Relaxed structures from a DFT study of Ni at the coincidence interface of Cu(111) with bcc Ta(110)

They can include metastable forms and reference structures, such as a clean host or a free molecule. Learned potentials proposed many of the starting structures, and made any amorphous part.

A periodic cell (Cu97NiTa40), relaxed in r2SCAN with the first 24 atoms held:
138
Lattice="7.5846 4.379 0 -2.5282 8.7579 0 0.9129 1.7468 23.9855" pbc="T T T"
Ta 0.338 3.872 20.048
Ta 3.619 4.77 20.002
Ta 6.896 5.652 20.015
Ta 4.634 7.392 20.05
Ta -0.975 8.268 20.037
Ta 0.043 10.903 19.997
Ta 3.338 11.817 20.033
Ta 1.357 6.507 20.109
Ta 2.33 9.189 20.098
Ta 5.619 10.016 20.083
Cu 1.108 2.26 22.237
Cu 2.27 4.449 22.222
Cu 5.094 4.63 22.236
Cu 1.385 11.192 22.22
Cu 3.554 6.615 22.31
Cu 6.22 6.824 22.319
Cu 0.084 9.008 22.298
Cu 5.026 13.202 22.303
Cu 4.904 8.844 22.408
Cu 3.815 10.988 22.425
Cu 6.289 11.154 22.401
Cu 7.389 9.021 22.455
Cu 1.112 6.769 22.619
Cu 2.482 8.844 22.604
Cu 2.814 2.094 0.339
Cu 0.257 2.05 0.416
Cu 6.595 4.243 0.396
Cu 4.07 4.253 0.405
Cu -0.965 8.677 0.378
Cu 2.813 10.819 0.419
Cu 1.529 4.216 0.504
Cu 5.318 6.426 0.509
Cu 4.082 8.607 0.517
Cu 1.539 8.654 0.508
Cu 5.357 10.846 0.457
Cu -1.022 4.247 0.595
Cu 2.812 6.389 0.557
Cu 0.253 6.466 0.602
Cu 1.567 1.353 2.472
Cu 2.828 3.526 2.502
Cu 5.354 3.531 2.489
Cu 6.618 5.712 2.514
Cu 1.546 10.111 2.512
Cu 4.065 10.096 2.531
Cu 5.351 12.3 2.495
Cu 0.28 3.513 2.56
Cu -1.015 5.717 2.605
Cu 1.529 5.699 2.59
Cu 4.077 5.699 2.562
Cu 0.264 7.925 2.573
Cu 2.789 7.895 2.571
Cu 5.312 7.889 2.598
Cu 0.306 0.616 4.565
Cu 1.565 2.803 4.574
Cu 4.09 2.803 4.569
Cu 0.26 4.983 4.633
Cu 2.809 4.986 4.604
Cu 5.356 4.99 4.577
Cu -1 7.178 4.641
Cu 1.523 7.168 4.64
Cu 4.052 7.169 4.64
Cu 6.601 7.176 4.606
Cu 0.285 9.373 4.603
Cu 2.799 9.355 4.611
Cu 4.084 11.555 4.578
Cu 5.307 9.36 4.654
Cu 0.303 2.083 6.621
Cu 2.822 2.072 6.645
Cu 1.54 4.273 6.646
Cu 4.088 4.269 6.619
Cu 6.629 4.256 6.616
Cu 2.819 10.802 6.639
Cu 0.262 6.442 6.719
Cu 2.789 6.445 6.701
Cu 5.342 6.458 6.654
Cu -0.982 8.634 6.692
Cu 1.539 8.617 6.699
Cu 4.05 8.62 6.739
Cu 6.584 8.643 6.694
Cu 5.318 10.817 6.729
Cu 2.803 3.58 8.649
Cu 6.645 5.718 8.634
Cu 2.83 12.254 8.61
Cu 1.522 1.356 8.713
Cu 0.297 3.547 8.699
Cu 4.088 5.757 8.693
Cu 1.544 10.069 8.705
Cu -0.977 5.733 8.807
Cu 1.546 5.72 8.798
Cu 0.277 7.907 8.791
Cu 5.364 7.924 8.786
Cu 4.053 10.057 8.835
Cu 5.31 12.281 8.791
Cu 2.805 7.878 8.869
Cu 5.415 4.938 10.562
Cu 1.504 11.62 10.596
Cu 6.73 7.059 10.737
Cu 1.618 2.864 10.773
Cu 0.173 9.471 10.77
Cu 0.317 4.893 10.871
Cu 2.98 5.101 10.859
Cu -1.027 7.266 10.881
Cu 5.431 9.449 10.94
Cu 3.92 11.476 10.905
Ni 5.286 13.697 10.928
Cu 1.449 7.091 10.958
Cu 4.269 7.266 10.954
Cu 2.623 9.294 10.975
Ta 0.948 1.704 13.09
Ta 1.943 4.335 13.129
Ta 5.255 5.23 13.068
Ta 6.245 7.873 13.134
Ta 1.744 11.306 13.096
Ta 5.024 12.225 13.144
Ta -0.309 6.087 13.171
Ta 2.959 6.949 13.184
Ta 0.725 8.68 13.152
Ta 4.001 9.577 13.186
Ta 0.322 3.899 15.425
Ta 3.614 4.761 15.397
Ta 6.891 5.651 15.396
Ta -0.941 8.274 15.439
Ta 0.074 10.892 15.391
Ta 3.353 11.781 15.423
Ta 1.337 6.519 15.471
Ta 4.617 7.393 15.452
Ta 2.352 9.149 15.468
Ta 5.627 10.028 15.466
Ta 0.956 1.708 17.713
Ta 1.966 4.339 17.729
Ta 5.245 5.212 17.714
Ta 1.703 11.34 17.72
Ta 5 12.22 17.746
Ta -0.308 6.076 17.795
Ta 2.971 6.971 17.778
Ta 6.26 7.833 17.755
Ta 0.699 8.708 17.771
Ta 3.983 9.598 17.791

A periodic cell (Cu97NiTa40), relaxed in r2SCAN with the first 24 atoms held:
138
Lattice="7.5846 4.379 0 -2.5282 8.7579 0 0.9129 1.7468 23.9855" pbc="T T T"
Ta 0.338 3.872 20.048
Ta 3.619 4.77 20.002
Ta 6.896 5.652 20.015
Ta 4.634 7.392 20.05
Ta -0.975 8.268 20.037
Ta 0.043 10.903 19.997
Ta 3.338 11.817 20.033
Ta 1.357 6.507 20.109
Ta 2.33 9.189 20.098
Ta 5.619 10.016 20.083
Cu 1.108 2.26 22.237
Cu 2.27 4.449 22.222
Cu 5.094 4.63 22.236
Cu 1.385 11.192 22.22
Cu 3.554 6.615 22.31
Cu 6.22 6.824 22.319
Cu 0.084 9.008 22.298
Cu 5.026 13.202 22.303
Cu 4.904 8.844 22.408
Cu 3.815 10.988 22.425
Cu 6.289 11.154 22.401
Cu 7.389 9.021 22.455
Cu 1.112 6.769 22.619
Cu 2.482 8.844 22.604
Cu 2.819 2.091 0.339
Cu 0.261 2.046 0.416
Cu 4.074 4.249 0.405
Cu 6.6 4.239 0.395
Cu -0.96 8.673 0.378
Cu 2.818 10.815 0.418
Cu 1.533 4.212 0.504
Cu 5.322 6.421 0.51
Cu 4.088 8.602 0.515
Cu 1.545 8.65 0.508
Cu 5.363 10.842 0.457
Cu -1.017 4.242 0.596
Cu 2.816 6.385 0.557
Cu 0.258 6.462 0.603
Cu 1.576 1.347 2.472
Cu 2.836 3.519 2.504
Cu 5.363 3.523 2.486
Cu 6.626 5.704 2.514
Cu 1.556 10.104 2.511
Cu 4.076 10.087 2.529
Cu 5.36 12.293 2.494
Cu 0.288 3.505 2.562
Cu -1.004 5.709 2.607
Cu 1.536 5.691 2.592
Cu 4.083 5.691 2.563
Cu 0.274 7.919 2.572
Cu 2.798 7.887 2.57
Cu 5.321 7.88 2.599
Cu 0.32 0.608 4.562
Cu 1.577 2.794 4.577
Cu 4.104 2.794 4.568
Cu 0.272 4.97 4.641
Cu 2.817 4.974 4.61
Cu 5.366 4.979 4.575
Cu -0.985 7.169 4.639
Cu 1.536 7.157 4.641
Cu 4.062 7.157 4.64
Cu 6.612 7.164 4.61
Cu 2.814 9.344 4.607
Cu 0.299 9.366 4.601
Cu 4.099 11.543 4.571
Cu 5.323 9.345 4.654
Cu 0.319 2.072 6.625
Cu 2.841 2.065 6.644
Cu 6.643 4.243 6.605
Cu 4.098 4.256 6.625
Cu 2.839 10.79 6.633
Cu 1.553 4.258 6.663
Cu 0.278 6.43 6.721
Cu 2.803 6.431 6.708
Cu 5.352 6.443 6.653
Cu -0.963 8.627 6.685
Cu 1.557 8.604 6.692
Cu 4.067 8.604 6.737
Cu 6.605 8.622 6.709
Cu 5.338 10.797 6.715
Cu 6.653 5.707 8.623
Cu 2.849 12.24 8.605
Cu 1.552 1.362 8.709
Cu 0.327 3.524 8.741
Cu 2.811 3.563 8.673
Cu 4.106 5.735 8.707
Cu 1.568 10.05 8.691
Cu 5.332 12.251 8.747
Cu -0.958 5.712 8.808
Cu 1.563 5.706 8.805
Cu 0.294 7.896 8.787
Cu 5.381 7.903 8.79
Cu 4.072 10.036 8.827
Cu 2.822 7.86 8.867
Cu 5.434 4.908 10.58
Cu 1.528 11.586 10.577
Cu 6.75 7.05 10.751
Cu 0.2 9.468 10.762
Cu 5.326 13.692 10.786
Ni 1.653 2.861 10.901
Cu 0.337 4.879 10.878
Cu 2.998 5.075 10.872
Cu -1.01 7.249 10.875
Cu 5.44 9.432 10.94
Cu 3.945 11.453 10.889
Cu 1.459 7.078 10.958
Cu 4.287 7.238 10.957
Cu 2.647 9.27 10.969
Ta 0.95 1.725 13.089
Ta 1.928 4.332 13.127
Ta 5.233 5.252 13.083
Ta 6.244 7.883 13.139
Ta 1.726 11.327 13.08
Ta 5.011 12.224 13.144
Ta -0.316 6.101 13.171
Ta 2.953 6.966 13.182
Ta 0.726 8.691 13.151
Ta 3.997 9.595 13.187
Ta 0.317 3.903 15.432
Ta 3.61 4.769 15.406
Ta 6.888 5.663 15.394
Ta -0.946 8.278 15.432
Ta 0.071 10.902 15.393
Ta 3.349 11.79 15.413
Ta 1.333 6.525 15.47
Ta 4.611 7.402 15.454
Ta 2.346 9.158 15.466
Ta 5.622 10.034 15.468
Ta 0.954 1.709 17.713
Ta 1.964 4.342 17.729
Ta 5.244 5.214 17.715
Ta 1.702 11.342 17.718
Ta 4.997 12.223 17.744
Ta -0.312 6.081 17.795
Ta 2.968 6.973 17.78
Ta 6.259 7.837 17.756
Ta 0.698 8.712 17.769
Ta 3.98 9.601 17.789

A slab (Cu98NiTa40), relaxed in r2SCAN with the first 24 atoms held:
139
Lattice="7.5846 4.379 0 -2.5282 8.7579 0 0 0 34.55" pbc="T T F"
Ta 2.571 2.145 13.294
Ta 0.338 3.872 13.345
Ta 3.619 4.77 13.299
Ta 6.896 5.652 13.312
Ta 4.634 7.392 13.348
Ta -0.975 8.268 13.334
Ta 3.338 11.817 13.331
Ta 1.357 6.507 13.406
Ta 2.33 9.189 13.396
Ta 5.619 10.016 13.38
Cu 1.108 2.26 15.534
Cu 3.913 2.434 15.518
Cu 2.27 4.449 15.52
Cu 5.094 4.63 15.534
Cu 7.554 4.444 15.601
Cu 3.554 6.615 15.607
Cu 6.22 6.824 15.617
Cu 0.084 9.008 15.596
Cu -1.296 6.775 15.698
Cu 4.904 8.844 15.705
Cu 3.815 10.988 15.722
Cu -0.196 4.642 15.753
Cu 1.112 6.769 15.916
Cu 2.482 8.844 15.901
Ni 5.626 10.027 4.813
Ta 6.241 7.894 6.442
Ta 5.012 12.162 6.441
Ta 0.925 1.698 6.471
Ta 4.231 2.602 6.491
Ta 1.964 4.316 6.491
Ta 5.271 5.221 6.471
Ta -0.258 6.111 6.515
Ta 2.95 6.929 6.5
Ta 0.718 8.747 6.499
Ta 3.926 9.566 6.515
Ta 2.585 2.144 8.7
Ta 0.306 3.9 8.715
Ta 3.61 4.775 8.701
Ta 6.89 5.65 8.69
Ta 4.61 7.404 8.718
Ta -0.943 8.271 8.716
Ta 3.361 11.778 8.712
Ta 1.344 6.527 8.776
Ta 2.324 9.149 8.774
Ta 5.626 10.027 8.755
Ta 0.952 1.706 11.019
Ta 4.234 2.584 11.034
Ta 1.96 4.337 11.037
Ta 5.244 5.213 11.022
Ta -0.311 6.074 11.096
Ta 2.971 6.971 11.075
Ta 6.251 7.839 11.06
Ta 0.697 8.707 11.074
Ta 3.981 9.6 11.088
Ta 5.003 12.214 11.05
Cu 3.727 3.844 17.624
Cu -0.076 1.615 17.683
Cu 2.478 1.67 17.659
Cu 1.17 3.799 17.704
Cu 6.256 3.813 17.702
Cu 4.982 6.001 17.691
Cu -1.309 8.219 17.736
Cu 2.443 5.965 17.789
Cu 3.729 8.139 17.84
Cu 6.232 8.173 17.793
Cu 2.458 10.407 17.786
Cu 5.001 10.359 17.796
Cu -0.106 5.995 17.875
Cu 1.171 8.217 17.881
Cu 1.207 0.914 19.778
Cu -0.06 3.08 19.809
Cu 2.474 3.102 19.762
Cu 4.988 3.107 19.794
Cu 3.736 5.273 19.797
Cu 6.262 5.281 19.781
Cu 3.71 9.65 19.847
Cu 1.184 9.68 19.844
Cu 4.984 11.851 19.805
Cu -1.353 5.256 19.877
Cu 1.192 5.259 19.85
Cu 2.447 7.449 19.873
Cu 4.989 7.444 19.851
Cu -0.092 7.467 19.877
Cu 1.207 2.369 21.861
Cu 3.725 2.378 21.875
Cu -0.073 4.544 21.906
Cu 2.466 4.552 21.878
Cu 4.996 4.56 21.868
Cu 7.522 4.559 21.862
Cu -1.35 6.739 21.908
Cu 1.183 6.734 21.917
Cu 3.72 6.733 21.902
Cu 6.259 6.739 21.886
Cu -0.077 8.939 21.895
Cu 2.447 8.931 21.907
Cu 4.972 8.922 21.912
Cu 3.718 11.126 21.881
Cu -0.062 1.63 23.94
Cu 2.462 1.634 23.947
Cu 1.199 3.817 23.95
Cu 3.729 3.823 23.945
Cu 6.255 3.822 23.941
Cu -0.079 6.003 23.968
Cu 2.456 6.003 23.961
Cu 4.99 6.006 23.953
Cu -1.337 8.199 23.954
Cu 1.187 8.196 23.966
Cu 3.714 8.192 23.966
Cu 6.247 8.193 23.962
Cu 2.456 10.39 23.953
Cu 4.977 10.384 23.963
Cu 1.195 0.904 26.008
Cu -0.07 3.091 26.01
Cu 2.46 3.094 26.008
Cu 4.987 3.094 26.007
Cu -1.341 5.278 26.021
Cu 1.19 5.279 26.017
Cu 3.722 5.282 26.013
Cu 6.253 5.282 26.005
Cu -0.076 7.47 26.021
Cu 2.451 7.468 26.021
Cu 4.982 7.469 26.018
Cu 1.191 9.661 26.014
Cu 3.715 9.658 26.018
Cu 4.983 11.85 26.012
Cu 1.193 2.366 28.05
Cu 4.985 4.555 28.05
Cu 3.721 2.366 28.052
Cu -0.074 4.553 28.058
Cu 2.456 4.554 28.054
Cu 7.513 4.555 28.05
Cu -1.339 6.743 28.06
Cu 1.189 6.742 28.062
Cu 3.718 6.743 28.059
Cu 6.248 6.744 28.052
Cu -0.073 8.934 28.057
Cu 2.453 8.933 28.06
Cu 4.981 8.932 28.061
Cu 3.719 11.123 28.055

A slab (Cu97NiTa40), relaxed in r2SCAN with the first 24 atoms held:
138
Lattice="7.5846 4.379 0 -2.5282 8.7579 0 0 0 34.55" pbc="T T F"
Ta 2.571 2.145 13.294
Ta 0.338 3.872 13.345
Ta 3.619 4.77 13.299
Ta 6.896 5.652 13.312
Ta 4.634 7.392 13.348
Ta -0.975 8.268 13.334
Ta 3.338 11.817 13.331
Ta 1.357 6.507 13.406
Ta 2.33 9.189 13.396
Ta 5.619 10.016 13.38
Cu 1.108 2.26 15.534
Cu 3.913 2.434 15.518
Cu 2.27 4.449 15.52
Cu 5.094 4.63 15.534
Cu 7.554 4.444 15.601
Cu 3.554 6.615 15.607
Cu 6.22 6.824 15.617
Cu 0.084 9.008 15.596
Cu -1.296 6.775 15.698
Cu 4.904 8.844 15.705
Cu 3.815 10.988 15.722
Cu -0.196 4.642 15.753
Cu 1.112 6.769 15.916
Cu 2.482 8.844 15.901
Ta 0.951 1.713 6.494
Ta 4.236 2.578 6.498
Ta 1.959 4.343 6.498
Ta 5.245 5.208 6.495
Ta -0.321 6.087 6.51
Ta 2.972 6.968 6.509
Ta 6.254 7.84 6.503
Ta 0.694 8.71 6.508
Ta 3.988 9.591 6.511
Ta 5 12.219 6.502
Ta 2.592 2.145 8.711
Ta 0.313 3.902 8.725
Ta 3.601 4.775 8.712
Ta 6.89 5.651 8.712
Ta 1.326 6.527 8.744
Ta 4.611 7.403 8.734
Ta -0.945 8.274 8.732
Ta 2.341 9.151 8.742
Ta 5.626 10.027 8.745
Ta 3.355 11.778 8.722
Ta 0.955 1.707 11.03
Ta 4.231 2.579 11.037
Ta 1.962 4.343 11.04
Ta 5.241 5.213 11.033
Ta -0.312 6.077 11.094
Ta 2.966 6.974 11.077
Ta 6.252 7.836 11.064
Ta 0.701 8.705 11.075
Ta 3.981 9.598 11.086
Ta 5.002 12.218 11.054
Cu 3.727 3.844 17.625
Cu -0.075 1.615 17.683
Cu 2.479 1.67 17.66
Cu 1.17 3.799 17.703
Cu 6.257 3.814 17.701
Cu 4.984 6.001 17.691
Cu -1.308 8.218 17.735
Cu 2.444 5.965 17.79
Cu 3.729 8.139 17.84
Cu 6.233 8.173 17.793
Cu 2.459 10.407 17.786
Cu 5.002 10.359 17.796
Cu -0.105 5.995 17.875
Cu 1.173 8.217 17.881
Cu 1.209 0.914 19.777
Cu -0.058 3.079 19.809
Cu 2.475 3.103 19.762
Cu 4.99 3.108 19.795
Cu 3.738 5.273 19.797
Cu 6.264 5.281 19.782
Cu 1.186 9.681 19.845
Cu 3.712 9.65 19.847
Cu 4.986 11.852 19.805
Cu -1.351 5.256 19.877
Cu 1.193 5.259 19.851
Cu 2.449 7.449 19.874
Cu 4.991 7.444 19.851
Cu -0.089 7.467 19.877
Cu 1.21 2.368 21.861
Cu 3.729 2.377 21.876
Cu -0.072 4.542 21.908
Cu 2.47 4.551 21.877
Cu 5 4.562 21.871
Cu 7.525 4.559 21.862
Cu -1.347 6.738 21.907
Cu 1.186 6.732 21.917
Cu 3.724 6.733 21.904
Cu 6.262 6.739 21.887
Cu -0.072 8.938 21.895
Cu 2.452 8.929 21.909
Cu 4.975 8.921 21.913
Cu 3.721 11.126 21.881
Cu -0.057 1.631 23.937
Cu 2.466 1.634 23.947
Cu 1.201 3.817 23.948
Cu 3.732 3.824 23.945
Cu 6.258 3.824 23.94
Cu -0.077 6.003 23.967
Cu 2.459 6.002 23.958
Cu 4.993 6.014 23.96
Cu -1.334 8.199 23.954
Cu 1.193 8.195 23.965
Cu 3.725 8.188 23.973
Cu 6.243 8.189 23.969
Cu 2.462 10.389 23.953
Cu 4.981 10.386 23.959
Cu 1.197 0.907 26.005
Cu -0.076 3.094 26.003
Cu 2.464 3.099 26.005
Cu 4.993 3.094 26.004
Cu -1.34 5.271 26.014
Cu 1.197 5.283 26.012
Cu 3.733 5.293 26.008
Cu 6.251 5.293 26
Cu -0.07 7.469 26.017
Cu 2.468 7.471 26.015
Ni 4.989 7.47 26.02
Cu 1.196 9.663 26.012
Cu 3.726 9.652 26.012
Cu 4.986 11.851 26.009
Cu 1.197 2.37 28.044
Cu 3.726 2.368 28.048
Cu 2.464 4.559 28.048
Cu 4.991 4.552 28.045
Cu 7.517 4.56 28.044
Cu 3.729 6.748 28.037
Cu 6.25 6.748 28.029
Cu 4.987 8.93 28.038
Cu -0.064 4.559 28.052
Cu -1.335 6.744 28.053
Cu 1.197 6.746 28.056
Cu -0.069 8.936 28.051
Cu 2.456 8.937 28.055
Cu 3.726 11.124 28.05

A slab (Cu97NiTa40), relaxed in r2SCAN with the first 24 atoms held:
138
Lattice="7.5846 4.379 0 -2.5282 8.7579 0 0 0 34.55" pbc="T T F"
Ta 2.571 2.145 13.294
Ta 0.338 3.872 13.345
Ta 3.619 4.77 13.299
Ta 6.896 5.652 13.312
Ta 4.634 7.392 13.348
Ta -0.975 8.268 13.334
Ta 3.338 11.817 13.331
Ta 1.357 6.507 13.406
Ta 2.33 9.189 13.396
Ta 5.619 10.016 13.38
Cu 1.108 2.26 15.534
Cu 3.913 2.434 15.518
Cu 2.27 4.449 15.52
Cu 5.094 4.63 15.534
Cu 7.554 4.444 15.601
Cu 3.554 6.615 15.607
Cu 6.22 6.824 15.617
Cu 0.084 9.008 15.596
Cu -1.296 6.775 15.698
Cu 4.904 8.844 15.705
Cu 3.815 10.988 15.722
Cu -0.196 4.642 15.753
Cu 1.112 6.769 15.916
Cu 2.482 8.844 15.901
Ta 0.951 1.712 6.494
Ta 4.236 2.576 6.498
Ta 1.959 4.342 6.498
Ta 5.245 5.207 6.495
Ta -0.32 6.086 6.51
Ta 2.972 6.966 6.509
Ta 6.254 7.838 6.503
Ta 0.695 8.709 6.507
Ta 3.988 9.589 6.51
Ta 4.999 12.217 6.502
Ta 2.593 2.144 8.711
Ta 0.313 3.901 8.725
Ta 3.601 4.774 8.712
Ta 6.89 5.65 8.712
Ta 1.326 6.526 8.744
Ta 4.612 7.402 8.734
Ta -0.944 8.272 8.732
Ta 2.342 9.149 8.742
Ta 5.626 10.027 8.744
Ta 3.355 11.776 8.721
Ta 0.956 1.706 11.03
Ta 4.231 2.579 11.037
Ta 1.962 4.342 11.04
Ta 5.24 5.212 11.033
Ta -0.312 6.076 11.094
Ta 2.966 6.973 11.077
Ta 6.252 7.835 11.064
Ta 0.701 8.704 11.075
Ta 3.981 9.598 11.087
Ta 5.002 12.217 11.054
Cu 3.727 3.844 17.624
Cu -0.076 1.615 17.683
Cu 2.478 1.671 17.66
Cu 1.169 3.799 17.704
Cu 6.257 3.814 17.702
Cu 4.983 6.001 17.691
Cu -1.309 8.219 17.736
Cu 2.444 5.965 17.789
Cu 3.729 8.139 17.84
Cu 6.232 8.173 17.794
Cu 2.458 10.407 17.786
Cu 5.001 10.359 17.796
Cu -0.106 5.996 17.875
Cu 1.172 8.217 17.881
Cu 1.208 0.915 19.778
Cu -0.059 3.08 19.81
Cu 2.473 3.103 19.763
Cu 4.988 3.108 19.793
Cu 3.735 5.273 19.797
Cu 6.263 5.281 19.782
Cu 3.71 9.65 19.846
Cu 1.184 9.681 19.843
Cu 4.985 11.851 19.805
Cu -1.352 5.256 19.877
Cu 1.191 5.26 19.852
Cu 2.447 7.448 19.874
Cu 4.989 7.444 19.851
Cu -0.091 7.469 19.877
Cu 1.208 2.369 21.864
Cu 3.725 2.378 21.873
Cu -0.072 4.543 21.908
Cu 2.466 4.553 21.88
Cu 4.997 4.56 21.867
Cu 7.524 4.56 21.861
Cu -1.348 6.739 21.907
Cu 1.183 6.734 21.92
Cu 3.721 6.732 21.904
Cu 6.259 6.738 21.887
Cu -0.075 8.94 21.896
Cu 2.448 8.929 21.906
Cu 4.974 8.92 21.911
Cu 3.719 11.125 21.877
Cu -0.061 1.63 23.943
Cu 2.463 1.634 23.95
Cu 3.729 3.822 23.947
Cu 6.256 3.824 23.934
Cu 2.454 10.389 23.946
Cu 1.2 3.816 23.954
Cu -0.079 6.002 23.972
Cu 2.456 6.003 23.965
Cu 4.99 6.005 23.955
Cu -1.337 8.198 23.955
Cu 1.187 8.196 23.969
Cu 3.714 8.193 23.967
Cu 6.247 8.192 23.965
Cu 4.979 10.384 23.955
Cu 1.194 0.903 26.011
Cu -0.069 3.092 26.013
Cu 2.464 3.093 26.012
Cu 4.992 3.093 25.999
Cu -1.342 5.281 26.022
Cu 1.192 5.28 26.021
Cu 3.725 5.281 26.017
Cu 6.254 5.282 26.007
Cu -0.077 7.47 26.024
Cu 2.453 7.472 26.025
Cu 4.983 7.471 26.022
Cu 1.193 9.663 26.017
Cu 3.717 9.662 26.009
Cu 4.981 11.85 26.004
Cu 1.197 2.365 28.05
Ni 3.721 11.125 27.977
Cu 3.741 2.369 28.055
Cu 4.995 4.54 28.053
Cu 7.508 4.54 28.053
Cu -0.079 4.556 28.058
Cu 2.459 4.555 28.057
Cu -1.355 6.748 28.062
Cu 1.188 6.747 28.062
Cu 3.721 6.745 28.061
Cu 6.248 6.74 28.053
Cu -0.068 8.938 28.059
Cu 4.972 8.948 28.063
Cu 2.466 8.95 28.063
